Relaxed surfaces of SnThS (P4/nmm)

Miller indices refer to the conventional cell with roughly a = 4.1 Å, c = 8.8 Å. A slab's termination, or an adsorbate's site, needn't be the most stable one. Unless it was free, the lattice is the bulk crystal's, which may come from another functional.

A (001) slab (4 S, 4 Sn and 4 Th atoms), relaxed in r2SCAN+rVV10:
12
Lattice="4.0918 0 0 0 4.0918 0 0 0 31.0124" pbc="T T F"
S 3.069 3.069 7.769
Th 1.023 1.023 8.503
Sn 3.069 1.023 11.096
Sn 1.023 3.069 11.096
Th 3.069 3.069 13.743
S 1.023 1.023 14.374
S 3.069 3.069 16.639
Th 1.023 1.023 17.27
Sn 3.069 1.023 19.916
Sn 1.023 3.069 19.916
Th 3.069 3.069 22.509
S 1.023 1.023 23.243

A (101) slab (8 S, 8 Sn and 8 Th atoms), relaxed in r2SCAN+rVV10:
24
Lattice="4.0918 0 0 0 9.7306 0 0 0 29.5658" pbc="T T F"
S 3.069 1.726 8.028
Sn 3.069 7.43 7.972
Th 3.069 4.244 9.214
Th 1.023 0.257 9.333
Sn 1.023 6.748 9.915
S 1.023 2.848 10.724
S 3.069 9.672 11.47
Sn 3.069 5.879 11.978
Th 3.069 2.581 12.784
Th 1.023 8.258 13.057
Sn 1.023 5.014 13.829
S 1.023 1.133 14.35
S 3.069 8.004 15.216
Sn 3.069 4.124 15.737
Th 3.069 0.88 16.509
Th 1.023 6.556 16.782
Sn 1.023 3.258 17.588
S 1.023 9.196 18.096
S 3.069 6.29 18.842
Sn 3.069 2.39 19.651
Th 3.069 8.881 20.233
Th 1.023 4.893 20.352
S 1.023 7.412 21.538
Sn 1.023 1.708 21.594

A (111) slab (10 S, 10 Sn and 10 Th atoms), relaxed in r2SCAN+rVV10:
30
Lattice="5.7867 0 0 2.8933 9.2905 0 0 0 27.7172" pbc="T T F"
S 2.893 2.632 8.041
Th 5.787 2.023 8.142
Sn 4.335 8.331 8.161
Sn 7.238 8.331 8.161
S 5.787 4.731 8.793
Th 2.893 5.352 9.017
Th 2.893 1.138 10.574
S 5.787 1.718 10.84
Sn 4.343 7.492 11.023
Sn 7.231 7.492 11.023
S 2.893 3.907 11.495
Th 5.787 4.52 11.674
Th 5.787 0.255 13.309
S 2.893 0.861 13.503
Sn 4.335 6.587 13.859
Sn 7.238 6.587 13.859
S 5.787 3.023 14.214
Th 2.893 3.629 14.408
Th 5.787 8.655 16.043
S 2.893 9.268 16.222
Sn 4.343 5.683 16.694
Sn 7.231 5.683 16.694
S 2.893 2.166 16.877
Th 5.787 2.746 17.143
Th 2.893 7.823 18.7
S 5.787 8.443 18.924
Th 2.893 1.861 19.576
Sn 4.335 4.844 19.556
Sn 7.238 4.844 19.556
S 5.787 1.252 19.676

A (110) slab (20 S, 20 Sn and 20 Th atoms), relaxed in r2SCAN+rVV10:
60
Lattice="5.7867 0 0 0 17.657 0 0 0 30.0867" pbc="T T F"
Sn 1.447 0 7.731
Sn 4.34 0 7.731
S 2.893 5.52 9.271
S 0 12.137 9.271
Th 2.893 2.653 9.416
S 0 3.282 9.366
S 2.893 14.375 9.366
Th 0 15.004 9.416
Th 0 6.037 9.551
Th 2.893 11.62 9.551
Sn 1.447 8.828 10.425
Sn 4.34 8.828 10.425
Sn 1.447 0 10.658
Sn 4.34 0 10.658
Th 2.893 6.188 12.149
Th 0 11.469 12.149
Th 0 2.64 12.191
S 2.893 3.275 12.197
S 0 5.555 12.23
S 2.893 12.102 12.23
S 0 14.382 12.197
Th 2.893 15.017 12.191
Sn 1.447 8.828 13.491
Sn 4.34 8.828 13.491
Sn 1.447 0 13.656
Sn 4.34 0 13.656
Th 2.893 2.649 15.042
S 2.893 5.556 15.022
Th 0 6.18 15.044
Th 2.893 11.477 15.044
S 0 12.101 15.022
Th 0 15.008 15.042
S 0 3.272 15.065
S 2.893 14.385 15.065
Sn 1.447 8.828 16.431
Sn 4.34 8.828 16.431
Sn 1.447 0 16.596
Sn 4.34 0 16.596
Th 0 2.641 17.938
S 2.893 3.274 17.857
S 0 5.553 17.89
Th 2.893 6.189 17.896
Th 0 11.468 17.896
S 2.893 12.104 17.89
S 0 14.383 17.857
Th 2.893 15.016 17.938
Sn 1.447 8.828 19.429
Sn 4.34 8.828 19.429
Sn 1.447 0 19.661
Sn 4.34 0 19.661
Th 2.893 2.791 20.536
Th 0 14.866 20.536
S 2.893 5.547 20.721
Th 0 6.175 20.671
Th 2.893 11.482 20.671
S 0 12.11 20.721
S 0 3.308 20.816
S 2.893 14.349 20.816
Sn 1.447 8.828 22.356
Sn 4.34 8.828 22.356
